Relaxed point defects in Li6ZnGe3Te2S8 (C2)

Each is one defect in a periodic cell, named by the atoms that it adds and removes. Nearby atoms may have rearranged, and its site needn't be the most stable one. Unless it was free, the lattice is the bulk crystal's, which may come from another functional.

One S vacancy (Ge9Li18S23Te6Zn3, charge +2), loosely relaxed in r2SCAN+rVV10:
59
Lattice="6.2108 -8.3797 0.0035 6.2108 8.3797 0.0035 -0.3822 0 12.3607" pbc="T T T"
Ge 6.225 -3.005 0.03
S 1.771 -1.399 0.55
S 8.036 1.524 0.597
S 8.018 -4.104 0.65
Li 3.371 0.298 1.15
Li 9.6 -2.409 1.245
Li 9.651 3.17 1.237
Te 5.531 -6.993 1.898
Te 5.708 4.328 1.868
Te 5.555 -1.314 1.973
Li 7.803 0.134 2.437
Li 7.528 -5.333 2.581
Li 7.839 5.99 2.669
S 3.151 -4.055 3.296
S 3.13 1.542 3.255
S 9.338 -1.317 3.362
Ge 4.41 3.175 3.647
Ge 4.937 -2.951 3.907
Ge 11.108 -0.142 3.906
S 6.667 6.986 4.442
S 6.657 -4.23 4.491
Li 8.467 -2.757 5.032
Li 2.349 0.01 5.037
Li 8.891 2.887 5.052
S 4.241 -1.487 5.481
S 10.481 1.248 5.544
S 4.186 4.183 5.539
Zn 6.01 -5.715 6.23
Zn 6.057 5.555 6.172
Zn 5.894 -0.527 6.682
S 7.734 4.036 6.745
S 1.561 1.29 6.858
S 7.848 -1.576 6.988
Li 3.41 -2.88 7.335
Li 9.724 -0.061 7.415
Li 3.398 2.715 7.352
S 5.401 1.406 7.752
S 5.387 -4.217 7.928
S 5.424 6.936 7.929
Ge 7.172 2.635 8.409
Ge 0.965 -0.161 8.464
Ge 7.188 -3.058 8.556
S 2.757 -1.295 9
S 8.923 1.503 9.019
S 8.957 -4.196 9.104
Li 4.375 0.301 9.661
Li 4.319 5.828 9.732
Li 4.34 -5.321 9.758
Te 6.458 -6.966 10.436
Te 6.493 -1.378 10.437
Te 6.47 4.217 10.358
Li 2.465 -2.476 11.061
Li 8.651 0.345 11.108
Li 2.402 3.079 11.179
S 10.22 -1.364 11.743
S 4.063 1.425 11.735
S 4.069 -4.119 11.777
Ge 5.849 2.543 12.267
Ge 5.809 8.106 12.329

One S vacancy (Ge9Li18S23Te6Zn3, charge -2), relaxed in r2SCAN+rVV10:
59
Lattice="6.2108 -8.3797 0.0035 6.2108 8.3797 0.0035 -0.3822 0 12.3607" pbc="T T T"
Ge 6.17 -3.02 0.049
Ge 6.196 2.501 0.143
S 7.981 -4.12 0.643
S 1.838 -1.35 0.579
S 7.956 1.348 0.814
Li 9.769 -2.547 0.985
Li 3.364 0.377 1.378
Li 9.649 2.996 1.376
Te 5.763 -6.908 1.885
Te 5.543 4.206 1.933
Te 5.524 -1.384 2.06
Li 7.708 5.724 2.566
Li 7.864 -5.175 2.775
S 9.666 -1.36 3.015
Li 7.758 0.057 2.976
S 3.154 1.547 3.428
S 3.118 -4.199 3.456
Ge 11.322 -0.175 3.792
Ge 4.857 -2.981 4.014
Ge 5.054 2.565 4.202
S 6.794 6.896 4.449
S 6.736 -4.041 4.594
Li 8.536 -2.34 4.929
Li 2.412 -0.032 4.986
Li 8.512 2.346 5.108
S 10.744 1.329 5.345
S 7.781 -0.029 5.41
S 4.078 4.303 5.495
S 4.155 -1.598 5.657
Zn 6.153 -5.661 6.24
Zn 5.931 5.462 6.16
Zn 5.821 -0.19 6.338
S 7.666 3.938 6.798
S 1.683 1.276 6.864
Li 9.569 0.095 7.062
Li 3.396 -3.065 7.432
Li 3.435 2.943 7.374
S 5.354 7.029 7.838
S 5.24 1.371 7.943
S 5.332 -4.397 7.992
Ge 7.111 -2.839 8.19
Ge 0.938 -0.144 8.419
Ge 7.075 2.56 8.464
S 2.652 -1.37 9.037
S 8.809 1.338 9.026
S 8.845 -4.042 9.084
Li 4.374 5.808 9.654
Li 4.263 -5.457 9.809
Li 4.28 0.198 9.833
Te 6.53 -6.922 10.406
Te 6.365 -1.44 10.471
Te 6.464 4.112 10.481
Li 2.404 -2.547 11.117
Li 2.462 3.172 11.128
Li 8.466 0.266 11.201
S 10.309 -1.25 11.617
S 4.005 1.432 11.842
S 3.995 -4.196 11.864
Ge 5.902 8.169 12.305

One S vacancy (Ge9Li18S23Te6Zn3, charge -1, atomic moments summing to 0.6 μB), loosely relaxed in r2SCAN+rVV10:
59
Lattice="6.2108 -8.3797 0.0035 6.2108 8.3797 0.0035 -0.3822 0 12.3607" pbc="T T T"
Ge 6.187 -3.059 0.026
Ge 6.223 2.481 0.092
S 7.994 -4.163 0.636
S 1.862 -1.378 0.579
S 7.979 1.362 0.803
Li 9.666 -2.493 1.013
Li 3.421 0.312 1.334
Li 9.682 2.997 1.371
Te 5.779 -6.939 1.903
Te 5.597 4.253 1.901
Te 5.561 -1.411 2.041
Li 7.787 5.758 2.601
Li 7.807 -5.171 2.77
Li 7.78 0.059 2.919
S 9.662 -1.403 3.09
S 3.146 -4.21 3.447
S 3.157 1.52 3.401
Ge 11.322 -0.188 3.817
Ge 4.879 -2.99 4.018
Ge 4.846 2.806 4.029
S 6.8 6.881 4.463
S 6.756 -4.047 4.614
Li 8.396 -2.229 4.982
Li 2.412 -0.057 5.036
Li 8.599 2.417 5.1
S 7.676 0.126 5.333
S 10.756 1.311 5.368
S 4.073 4.3 5.533
S 4.157 -1.62 5.66
Zn 5.968 5.484 6.195
Zn 6.154 -5.667 6.262
Zn 5.784 -0.187 6.361
S 7.65 3.927 6.802
S 1.674 1.261 6.873
Li 9.506 0.11 7.039
Li 3.396 -3.086 7.438
Li 3.417 2.886 7.411
S 5.331 7.03 7.841
S 5.348 -4.392 8.002
S 5.223 1.358 7.973
Ge 7.122 -2.84 8.193
Ge 0.93 -0.161 8.431
Ge 7.068 2.538 8.465
S 2.645 -1.39 9.03
S 8.807 1.325 9.013
S 8.864 -4.036 9.066
Li 4.37 5.817 9.67
Li 4.261 -5.473 9.797
Li 4.273 0.166 9.848
Te 6.528 -6.936 10.412
Te 6.385 -1.442 10.477
Te 6.478 4.127 10.472
Li 2.439 -2.561 11.112
Li 2.461 3.165 11.099
Li 8.501 0.251 11.195
S 10.333 -1.281 11.664
S 4.011 1.441 11.843
S 4.009 -4.224 11.854
Ge 5.93 8.155 12.314

One Te vacancy (Ge9Li18S24Te5Zn3, charge +2), loosely relaxed in r2SCAN+rVV10:
59
Lattice="6.2108 -8.3797 0.0035 6.2108 8.3797 0.0035 -0.3822 0 12.3607" pbc="T T T"
Ge 6.238 -3.029 0.014
S 8.011 -4.184 0.585
S 1.783 -1.206 0.645
S 8.048 1.44 0.606
Li 9.677 -2.59 1.262
Li 3.527 0.4 1.258
Li 9.523 3.224 1.259
Te 5.59 4.188 1.93
Te 5.607 -1.372 1.954
Li 7.678 -5.291 2.602
Li 7.649 0.345 2.644
Li 7.621 5.827 2.613
S 3.076 -4.058 3.33
S 9.355 -1.227 3.288
S 3.071 1.507 3.304
Ge 4.86 -2.935 3.919
Ge 4.843 2.643 3.914
S 6.588 -4.272 4.409
Ge 10.969 -0.382 4.375
S 6.586 1.374 4.473
S 6.643 6.967 4.507
Li 8.477 -2.875 4.97
Li 2.44 -0.043 4.981
Li 8.466 2.785 4.971
S 4.255 -1.518 5.538
S 10.462 1.365 5.515
S 4.212 4.121 5.481
Zn 6.103 -5.665 6.221
Zn 6.008 -0.122 6.207
Zn 6.001 5.378 6.264
S 7.789 -1.506 6.833
S 1.623 1.286 6.785
S 7.799 4.09 6.867
Li 3.489 -2.849 7.388
Li 9.619 -0.033 7.422
Li 3.483 2.775 7.358
S 5.436 -4.226 7.931
S 5.391 1.392 7.904
S 5.383 6.979 7.887
Ge 0.976 -0.156 8.351
Ge 7.181 -2.928 8.464
Ge 7.141 2.65 8.453
S 8.948 -4.078 9.043
S 8.931 1.538 9.028
S 2.695 -1.296 9.051
Li 4.274 -5.242 9.741
Li 4.352 0.268 9.714
Li 4.334 5.865 9.749
Te 6.481 -6.888 10.306
Te 6.463 -1.364 10.436
Te 6.483 4.236 10.455
Li 2.492 -2.48 11.143
Li 8.581 0.396 11.054
Li 2.499 3.124 11.107
S 4.082 1.434 11.741
S 4.069 -4.168 11.816
S 10.243 -1.214 11.83
Ge 5.997 7.96 11.883
Ge 5.865 2.536 12.353

One Te vacancy (Ge9Li18S24Te5Zn3, charge -2), loosely relaxed in r2SCAN+rVV10:
59
Lattice="6.2108 -8.3797 0.0035 6.2108 8.3797 0.0035 -0.3822 0 12.3607" pbc="T T T"
Ge 6.196 2.596 0.03
Ge 12.299 0.13 0.388
S 7.94 -4.23 0.627
S 7.985 1.455 0.621
S 1.689 -1.291 0.674
Li 3.393 0.24 1.219
Li 9.621 3.129 1.18
Li 9.535 -2.406 1.305
Te 5.599 -1.386 1.912
Te 5.562 4.255 1.952
Li 7.375 -5.622 2.517
Li 7.728 0.241 2.65
Li 7.761 5.876 2.671
S 3.182 -4.164 3.278
S 9.432 -1.172 3.339
S 3.072 1.469 3.268
Ge 11.321 0.126 3.665
Ge 4.932 -2.992 3.877
Ge 4.823 2.652 3.881
S 6.689 -4.263 4.394
S 6.591 1.377 4.43
S 6.671 6.876 4.485
Li 8.641 -2.773 4.885
Li 2.336 -0.129 4.948
Li 8.618 2.702 5.028
S 4.286 -1.543 5.47
S 4.222 4.056 5.519
S 10.465 1.314 5.582
Zn 6.001 -5.737 6.164
Zn 6.023 -0.117 6.162
Zn 6.022 5.473 6.158
S 7.81 -1.484 6.816
S 1.626 1.288 6.767
S 7.775 4.042 6.873
Li 3.457 -2.853 7.347
Li 9.741 -0.026 7.366
Li 3.454 2.746 7.391
S 5.441 -4.178 7.867
S 5.407 1.35 7.924
S 5.427 6.933 7.922
Ge 7.189 -2.917 8.424
Ge 0.957 -0.109 8.414
Ge 7.165 2.629 8.494
S 8.987 -4.001 9.048
S 2.729 -1.299 9.003
S 8.915 1.475 9.116
Li 4.449 -5.373 9.699
Li 4.339 0.25 9.757
Li 4.347 6.022 9.867
Te 6.492 -6.997 10.377
Te 6.47 -1.382 10.438
Te 6.435 4.236 10.444
Li 2.347 3.083 11.046
Li 2.329 -2.336 11.171
Li 8.648 0.264 11.18
S 3.997 -4.118 11.702
S 4.032 1.469 11.775
S 10.269 -1.272 11.918
Ge 5.815 -3.072 12.344

One Te vacancy (Ge9Li18S24Te5Zn3, charge -1, atomic moments summing to 0.7 μB), loosely relaxed in r2SCAN+rVV10:
59
Lattice="6.2108 -8.3797 0.0035 6.2108 8.3797 0.0035 -0.3822 0 12.3607" pbc="T T T"
Ge 6.201 2.574 0.007
Ge 12.313 -0.014 0.436
S 7.937 -4.236 0.605
S 8 1.45 0.593
S 1.728 -1.318 0.699
Li 9.556 3.187 1.182
Li 9.533 -2.484 1.266
Li 3.408 0.267 1.255
Te 5.602 -1.373 1.917
Te 5.567 4.247 1.938
Li 7.477 -5.518 2.55
Li 7.716 0.266 2.626
Li 7.752 5.836 2.682
S 3.174 -4.157 3.297
S 9.402 -1.219 3.279
S 3.074 1.478 3.312
Ge 11.269 -0.01 3.626
Ge 4.92 -2.977 3.887
Ge 4.839 2.656 3.893
S 6.684 -4.244 4.406
S 6.6 1.375 4.433
S 6.671 6.928 4.457
Li 8.619 -2.793 4.907
Li 2.354 -0.09 5.014
Li 8.609 2.707 5.012
S 10.526 1.298 5.427
S 4.278 -1.539 5.49
S 4.233 4.084 5.512
Zn 6.036 -5.737 6.153
Zn 6.021 -0.119 6.166
Zn 6.011 5.502 6.167
S 7.804 -1.492 6.814
S 7.773 4.077 6.847
S 1.603 1.287 6.872
Li 9.731 -0.015 7.282
Li 3.466 -2.849 7.373
Li 3.464 2.764 7.392
S 5.438 -4.21 7.872
S 5.405 1.367 7.909
S 5.403 6.962 7.923
Ge 7.185 -2.933 8.423
Ge 0.934 -0.121 8.506
Ge 7.163 2.646 8.457
S 2.716 -1.299 9.046
S 8.932 1.492 9.033
S 8.982 -4.011 9.054
Li 4.417 -5.356 9.715
Li 4.344 0.262 9.75
Li 4.343 6.005 9.852
Te 6.475 -1.369 10.427
Te 6.439 4.236 10.429
Te 6.454 -6.971 10.491
Li 8.664 0.31 11.125
Li 2.375 3.086 11.058
Li 2.347 -2.378 11.169
S 3.995 -4.12 11.714
S 4.028 1.452 11.78
S 10.254 -1.269 11.925
Ge 5.812 -3.064 12.34

One Li vacancy (Ge9Li17S24Te6Zn3, charge -1), loosely relaxed in r2SCAN+rVV10:
59
Lattice="6.2108 -8.3797 0.0035 6.2108 8.3797 0.0035 -0.3822 0 12.3607" pbc="T T T"
Ge 6.214 2.509 0.01
Ge 6.241 8.16 0.034
Ge 6.206 -2.993 0.063
S 8.011 -4.138 0.578
S 1.829 -1.337 0.605
S 7.909 1.348 0.679
Li 9.567 -2.407 1.306
Li 3.547 0.259 1.298
Li 9.567 3.024 1.265
Te 5.545 4.223 1.918
Te 5.6 -6.937 1.956
Te 5.833 -1.3 2.025
Li 7.705 -5.288 2.621
Li 7.657 5.843 2.613
S 3.135 -4.046 3.281
S 9.262 -1.179 3.334
S 3.092 1.508 3.315
Ge 4.907 -2.899 3.875
Ge 11.064 -0.159 3.922
Ge 4.893 2.616 3.903
S 6.612 1.3 4.341
S 6.643 -4.205 4.469
S 6.641 6.964 4.462
Li 8.554 2.679 4.878
Li 8.589 -2.798 4.952
Li 2.365 -0.041 4.986
S 4.246 -1.504 5.516
S 10.477 1.312 5.53
S 4.253 4.088 5.494
Zn 6.026 -0.094 6.118
Zn 6.022 -5.689 6.176
Zn 6.031 5.453 6.16
S 7.797 4.041 6.804
S 7.782 -1.49 6.851
S 1.582 1.301 6.855
Li 3.458 -2.854 7.34
Li 9.675 -0.026 7.373
Li 3.477 2.771 7.359
S 5.402 -4.21 7.92
S 5.409 1.373 7.879
S 5.406 6.954 7.896
Ge 0.942 -0.144 8.445
Ge 7.157 2.648 8.444
Ge 7.149 -2.917 8.459
S 8.933 -4.056 9.033
S 2.714 -1.294 9.026
S 8.932 1.521 9.068
Li 4.358 0.272 9.73
Li 4.344 -5.275 9.786
Li 4.353 5.882 9.756
Te 6.458 -6.945 10.431
Te 6.461 -1.354 10.449
Te 6.447 4.216 10.427
Li 2.406 -2.471 11.103
Li 2.417 3.133 11.09
Li 8.617 0.355 11.17
S 4.001 1.458 11.746
S 4.019 -4.102 11.824
S 10.271 -1.326 11.795

One Ge vacancy (Ge8Li18S24Te6Zn3, charge -4), relaxed in r2SCAN+rVV10:
59
Lattice="6.2108 -8.3797 0.0035 6.2108 8.3797 0.0035 -0.3822 0 12.3607" pbc="T T T"
Ge 6.215 2.486 0.003
Ge 6.214 8.316 0.003
S 8.24 -4.423 0.614
S 1.781 -1.211 0.606
S 7.95 1.357 0.67
Li 9.412 -2.544 1.11
Li 3.574 0.311 1.334
Li 9.477 3.166 1.25
Te 5.578 -1.603 1.77
Te 5.577 -6.764 1.916
Te 5.622 4.215 1.909
Li 7.806 -5.26 2.606
Li 7.428 0.109 2.624
Li 7.73 5.88 2.585
S 9.323 -1.254 3.253
S 3.072 -4.055 3.423
S 3.151 1.498 3.428
Ge 4.892 -2.847 3.835
Ge 11.088 -0.069 3.807
Ge 4.918 2.677 3.906
S 6.624 6.991 4.423
S 6.617 -4.214 4.456
S 6.675 1.417 4.497
Li 8.54 -2.817 4.906
Li 2.386 -0.076 5.051
Li 8.604 2.774 5.054
S 10.475 1.29 5.515
S 4.268 4.145 5.492
S 4.244 -1.51 5.59
Zn 6.019 -5.65 6.185
Zn 6.018 -0.123 6.182
Zn 6.019 5.551 6.185
S 7.794 -1.507 6.777
S 1.564 1.292 6.852
S 7.769 4.144 6.873
Li 9.652 -0.075 7.315
Li 3.435 2.775 7.313
Li 3.497 -2.82 7.459
S 5.423 -4.209 7.911
S 5.366 1.42 7.869
S 5.414 6.993 7.944
Ge 7.147 -2.844 8.534
Ge 7.123 2.678 8.462
Ge 0.95 -0.066 8.558
S 8.97 -4.048 8.94
S 8.893 1.502 8.939
S 2.718 -1.249 9.106
Li 4.612 0.114 9.741
Li 4.246 -5.263 9.765
Li 4.31 5.886 9.781
Te 6.48 -6.762 10.457
Te 6.412 4.216 10.456
Te 6.462 -1.598 10.596
Li 8.469 0.316 11.033
Li 2.579 3.169 11.112
Li 2.617 -2.528 11.243
S 3.772 -4.407 11.738
S 4.097 1.356 11.7
S 10.261 -1.204 11.76

One Ge vacancy (Ge8Li18S24Te6Zn3, charge -3, atomic moments summing to 0.6 μB), relaxed in r2SCAN+rVV10:
59
Lattice="6.2108 -8.3797 0.0035 6.2108 8.3797 0.0035 -0.3822 0 12.3607" pbc="T T T"
Ge 6.215 2.509 0.004
Ge 6.212 8.255 0.003
S 8.133 -4.392 0.563
S 1.79 -1.246 0.615
S 7.968 1.392 0.661
Li 9.292 -2.449 1.076
Li 3.582 0.289 1.333
Li 9.532 3.146 1.32
Te 5.578 -1.594 1.772
Te 5.574 -6.846 1.942
Te 5.528 4.227 1.886
Li 7.733 -5.252 2.602
Li 7.428 0.138 2.618
Li 7.67 5.85 2.584
S 9.296 -1.261 3.262
S 3.055 -4.043 3.426
S 3.115 1.521 3.381
Ge 4.873 -2.833 3.845
Ge 11.069 -0.11 3.849
Ge 4.891 2.675 3.901
S 6.612 6.974 4.431
S 6.592 -4.206 4.456
S 6.651 1.423 4.483
Li 8.525 -2.823 4.927
Li 2.375 -0.066 5.011
Li 8.59 2.765 5.045
S 10.467 1.283 5.52
S 4.253 4.135 5.492
S 4.235 -1.489 5.585
Zn 6.021 -5.661 6.183
Zn 6.019 -0.115 6.183
Zn 6.019 5.514 6.184
S 7.803 -1.487 6.781
S 1.575 1.285 6.844
S 7.786 4.134 6.875
Li 3.449 2.769 7.324
Li 3.514 -2.826 7.439
Li 9.664 -0.066 7.353
S 5.449 -4.204 7.909
S 5.392 1.429 7.882
S 5.427 6.975 7.935
Ge 7.165 -2.829 8.523
Ge 0.968 -0.105 8.514
Ge 7.153 2.677 8.469
S 8.986 -4.035 8.942
S 8.93 1.522 8.987
S 2.747 -1.252 9.093
Li 4.612 0.146 9.745
Li 4.32 -5.256 9.765
Li 4.374 5.854 9.784
Te 6.481 -6.844 10.431
Te 6.516 4.23 10.485
Te 6.453 -1.59 10.593
Li 8.455 0.287 11.031
Li 2.519 3.153 11.051
Li 2.744 -2.412 11.277
S 4.077 1.395 11.706
S 3.869 -4.37 11.79
S 10.249 -1.242 11.752

One interstitial S atom (Ge9Li18S25Te6Zn3, charge -2), relaxed in r2SCAN+rVV10:
61
Lattice="6.2108 -8.3797 0.0035 6.2108 8.3797 0.0035 -0.3822 0 12.3607" pbc="T T T"
Ge 12.222 -0.251 0.012
Ge 6.688 -3.068 0.204
S 8.161 1.485 0.535
S 1.706 -1.117 0.63
S 8.345 -4.749 0.651
Te 5.042 -0.52 1.043
Li 2.776 1.168 1.09
Li 9.652 -2.793 1.207
Li 9.645 3.243 1.339
Te 5.717 4.135 1.914
Te 5.473 -6.929 1.963
Li 7.441 0.043 2.389
S 6.08 -2.207 2.601
Li 7.784 5.958 2.607
Li 7.577 -5.275 2.765
S 9.323 -1.366 3.19
S 3.075 -4.035 3.475
S 3.019 1.547 3.523
Ge 11.047 -0.212 3.873
Ge 4.898 2.592 3.885
Ge 4.884 -3.052 4.242
S 6.645 1.28 4.361
S 6.628 6.945 4.444
S 6.588 -4.459 4.741
Li 8.545 -2.953 4.819
Li 8.549 2.656 4.985
Li 2.366 -0.13 5.075
S 4.31 4.105 5.442
S 10.385 1.142 5.55
S 4.23 -1.516 5.755
Zn 6.087 -0.143 6.148
Zn 6.061 5.45 6.164
Zn 5.944 -5.947 6.372
S 7.854 -1.578 6.624
S 7.845 4.091 6.819
S 1.567 1.133 6.966
Li 3.448 2.722 7.218
Li 9.64 -0.16 7.418
Li 3.493 -2.882 7.56
S 5.444 1.458 7.78
S 5.402 6.859 7.935
S 5.411 -4.314 7.963
Ge 7.182 -2.935 8.314
Ge 7.19 2.686 8.439
Ge 0.926 -0.263 8.594
S 8.964 -4.125 8.874
S 8.976 1.549 8.995
S 2.708 -1.357 9.237
Li 4.471 0.204 9.515
Li 4.381 5.718 9.776
Li 4.256 -5.168 9.894
Te 6.466 -1.438 10.194
Te 6.302 -6.978 10.43
Te 6.667 4.298 10.45
Li 2.392 3.034 10.884
Li 8.503 0.241 10.976
S 4.195 1.501 11.493
Li 3.038 -2.185 11.558
S 10.09 -1.416 11.745
S 4.338 -4.175 11.991
Ge 5.982 2.564 12.267

One interstitial S atom (Ge9Li18S25Te6Zn3, charge -1, atomic moments summing to 0.6 μB), loosely relaxed in r2SCAN+rVV10:
61
Lattice="6.2108 -8.3797 0.0035 6.2108 8.3797 0.0035 -0.3822 0 12.3607" pbc="T T T"
Ge 6.038 8.141 0.011
Ge 6.41 -3.131 0.098
S 8.214 -4.475 0.577
S 1.731 -1.108 0.641
S 8.112 1.467 0.571
Te 5.048 -0.568 1.031
Li 2.725 1.196 1.007
Li 9.675 -2.668 1.241
Li 9.611 3.161 1.393
Te 5.698 4.189 1.918
Te 5.501 -6.929 1.978
Li 7.435 0.05 2.433
S 6.125 -2.269 2.535
Li 7.797 5.961 2.615
Li 7.604 -5.221 2.732
S 9.317 -1.333 3.237
S 3.041 1.564 3.395
S 3.095 -4.045 3.463
Ge 11.062 -0.196 3.902
Ge 4.9 2.609 3.874
Ge 4.92 -3.086 4.208
S 6.632 1.283 4.369
S 6.628 6.935 4.449
S 6.633 -4.451 4.733
Li 8.577 -2.932 4.882
Li 2.371 -0.1 5
Li 8.552 2.649 4.987
S 4.306 4.067 5.472
S 10.415 1.174 5.562
S 4.253 -1.514 5.666
Zn 6.082 -0.142 6.158
Zn 6.058 5.435 6.173
Zn 5.98 -5.928 6.376
S 7.853 -1.556 6.689
S 7.837 4.062 6.824
S 1.601 1.138 6.939
Li 3.497 2.661 7.258
Li 9.679 -0.152 7.419
Li 3.493 -2.878 7.492
S 5.464 1.379 7.866
S 5.43 6.864 7.941
S 5.425 -4.289 7.958
Ge 7.228 -2.976 8.326
Ge 7.201 2.659 8.451
Ge 0.966 -0.264 8.559
S 9.018 -4.138 8.87
S 8.974 1.508 9.018
S 2.737 -1.375 9.208
Li 4.489 0.163 9.654
Li 4.288 -5.237 9.827
Li 4.401 5.735 9.777
Te 6.546 -1.526 10.294
Te 6.362 -6.986 10.418
Te 6.637 4.275 10.458
Li 2.381 3.098 10.88
Li 8.545 0.273 11.032
Li 2.859 -2.234 11.493
S 4.129 1.536 11.577
S 10.121 -1.395 11.744
S 4.149 -4.232 11.933
Ge 5.959 2.591 12.307

One interstitial Te atom (Ge9Li18S24Te7Zn3, charge -2), relaxed in r2SCAN+rVV10:
61
Lattice="6.2108 -8.3797 0.0035 6.2108 8.3797 0.0035 -0.3822 0 12.3607" pbc="T T T"
Ge 6.328 -3.127 0.046
S 8.132 -4.206 0.636
S 8.028 1.811 0.635
S 2.781 -1.958 0.717
Li 9.203 3.999 1.179
Te 0.993 -0.145 1.344
Li 3.809 0.147 1.258
Li 9.57 -2.357 1.352
Te 5.968 -1.426 2.024
Te 5.6 4.406 1.973
Te 5.075 -6.742 2.152
Li 7.538 -5.484 2.584
Li 8.029 0.504 2.615
Li 7.793 5.964 2.755
S 3.262 1.543 3.232
S 9.319 -1.254 3.534
S 3.151 -4.012 3.581
Ge 4.952 2.732 3.911
Ge 4.984 -2.899 3.972
Ge 11.053 -0.022 4.101
S 6.721 1.441 4.434
S 6.713 -4.2 4.538
S 6.601 7.003 4.609
Li 2.401 -0.011 4.869
Li 8.599 -2.842 5.102
Li 8.639 2.743 5.151
S 4.329 -1.389 5.495
S 4.262 4.08 5.563
S 10.417 1.296 5.825
Zn 6 -5.671 6.213
Zn 6.084 -0.038 6.162
Zn 5.985 5.494 6.251
S 1.591 1.312 6.695
S 7.794 -1.459 6.912
S 7.74 4.093 6.891
Li 3.404 -2.761 7.247
Li 3.423 2.724 7.349
Li 9.655 -0.066 7.585
S 5.326 -4.105 7.853
S 5.356 1.358 7.891
S 5.376 6.94 7.957
Ge 0.922 -0.069 8.34
Ge 7.086 -2.891 8.485
Ge 7.067 2.672 8.503
S 2.708 -1.23 8.913
S 8.813 -4.125 9.018
S 8.844 1.556 9.114
Li 4.355 -5.313 9.624
Li 4.291 0.301 9.749
Li 4.1 5.869 9.779
Te 6.342 -6.978 10.26
Te 6.391 4.371 10.375
Te 6.355 -1.373 10.484
Li 2.649 -2.618 10.905
Li 2.277 2.994 11.077
Li 8.488 0.512 11.205
Ge 5.892 7.358 11.445
S 9.866 -1.263 11.719
S 4.268 -4.381 11.784
S 4.059 1.525 11.768
Ge 5.778 2.749 12.358

One interstitial Te atom (Ge9Li18S24Te7Zn3, charge -1, atomic moments summing to 0.6 μB), loosely relaxed in r2SCAN+rVV10:
61
Lattice="6.2108 -8.3797 0.0035 6.2108 8.3797 0.0035 -0.3822 0 12.3607" pbc="T T T"
Ge 6.324 -3.121 0.033
S 8.115 -4.232 0.611
S 8.02 1.768 0.616
S 2.709 -1.916 0.929
Te 1.099 0.029 1.169
Li 9.142 3.92 1.165
Li 9.568 -2.39 1.325
Li 3.927 0.174 1.375
Te 5.996 -1.445 2.039
Te 5.604 4.394 1.966
Te 5.093 -6.81 2.112
Li 7.547 -5.426 2.613
Li 7.989 0.516 2.623
Li 7.827 5.817 2.894
S 3.251 1.574 3.25
S 3.255 -4.177 3.529
S 9.304 -1.25 3.491
Ge 4.955 2.749 3.929
Ge 5.012 -2.953 3.969
Ge 11.037 -0.042 4.095
S 6.701 1.431 4.439
S 6.626 7.036 4.542
S 6.747 -4.228 4.552
Li 2.421 0.007 4.869
Li 8.607 -2.82 5.098
Li 8.621 2.714 5.182
S 4.303 -1.437 5.465
S 4.281 4.122 5.558
S 10.435 1.282 5.804
Zn 6.019 -5.69 6.231
Zn 6.052 -0.06 6.159
Zn 6.014 5.525 6.222
S 1.614 1.303 6.706
S 7.781 -1.455 6.906
S 7.758 4.126 6.882
Li 3.413 -2.733 7.305
Li 3.431 2.75 7.33
Li 9.649 -0.066 7.577
S 5.32 -4.117 7.847
S 5.352 1.374 7.883
S 5.392 6.951 7.943
Ge 0.93 -0.057 8.349
Ge 7.084 -2.906 8.466
Ge 7.073 2.684 8.469
S 8.808 -4.136 9.012
S 2.691 -1.219 8.995
S 8.843 1.577 9.095
Li 4.293 -5.244 9.641
Li 4.096 5.857 9.744
Li 4.298 0.327 9.75
Te 6.312 -6.923 10.213
Te 6.373 4.331 10.377
Te 6.36 -1.373 10.466
Li 2.534 -2.55 11.018
Li 2.294 2.985 11.063
Li 8.473 0.493 11.162
Ge 5.877 7.403 11.38
S 9.888 -1.26 11.704
S 4.193 -4.299 11.801
S 4.036 1.485 11.806
Ge 5.764 2.713 12.357

One interstitial Zn atom (Ge9Li18S24Te6Zn4, charge +2), loosely relaxed in r2SCAN+rVV10:
61
Lattice="6.2108 -8.3797 0.0035 6.2108 8.3797 0.0035 -0.3822 0 12.3607" pbc="T T T"
Ge 6.29 -2.952 0.029
Ge 6.278 8.149 0.043
S 1.825 -1.39 0.599
S 8.106 1.436 0.6
S 8.188 -4.016 0.664
Li 8.369 -0.955 0.66
Li 3.442 0.292 1.288
Li 9.701 3.151 1.288
Zn 10.061 -2.758 1.386
Te 5.654 -6.921 1.929
Te 5.658 -1.33 1.979
Te 5.839 4.126 2.024
Li 7.765 -5.295 2.652
Li 7.865 5.955 2.694
Li 7.745 0.462 2.785
S 9.389 -1.321 3.142
S 3.198 -4.072 3.332
S 3.147 1.492 3.337
Ge 11.181 -0.143 3.878
Ge 4.964 -2.956 3.967
Ge 4.887 2.613 4.009
S 6.688 -4.256 4.49
S 6.645 6.921 4.468
S 6.663 1.404 4.589
Li 8.572 -2.822 4.957
Li 2.384 -0.06 5.023
Li 8.616 2.808 5.044
S 4.299 -1.498 5.523
S 10.456 1.231 5.467
S 4.232 4.11 5.519
Zn 6.033 -5.765 6.203
Zn 6.004 5.464 6.229
Zn 6.049 -0.151 6.267
S 7.849 -1.514 6.86
S 1.585 1.248 6.88
S 7.796 4.139 6.857
Li 3.508 -2.826 7.378
Li 9.732 -0.077 7.363
Li 3.468 2.73 7.377
S 5.45 -4.212 7.899
S 5.422 1.381 7.938
S 5.411 6.928 7.962
Ge 7.229 -2.979 8.432
Ge 7.178 2.667 8.416
Ge 0.974 -0.198 8.474
S 9.006 1.577 8.927
S 8.963 -4.127 9.083
S 2.757 -1.308 9.071
Li 4.369 -5.232 9.713
Li 4.352 0.29 9.753
Li 4.381 5.792 9.798
Te 6.412 -6.99 10.437
Te 6.525 -1.341 10.417
Te 6.553 4.209 10.462
Li 8.812 0.504 10.973
Li 2.539 -2.495 11.133
Li 2.406 3.057 11.123
S 4.201 -4.172 11.823
S 4.063 1.421 11.807
S 10.226 -1.38 11.891
Ge 5.874 2.508 12.316
